Relaxed crystal structures

Cd2SeS (R3m), relaxed in r2SCAN:
{"group": "R3m", "cell": {"a": 4.244, "c": 20.828}, "sites": [["Cd", "3a", 0, 0, 0], ["Cd", "3a", 0, 0, 0.4931], ["Se", "3a", 0, 0, 0.6206], ["S", "3a", 0, 0, 0.1221]]}

BiTeSe (C2/m), relaxed in r2SCAN:
{"group": "C2/m", "cell": {"a": 16.457, "b": 4.368, "c": 6.051, "beta": 108.22}, "sites": [["Bi", "4i", 0.1621, 0, 0.2514], ["Te", "4i", 0.4777, 0, 0.7564], ["Se", "4i", 0.2118, 0, 0.7196]]}
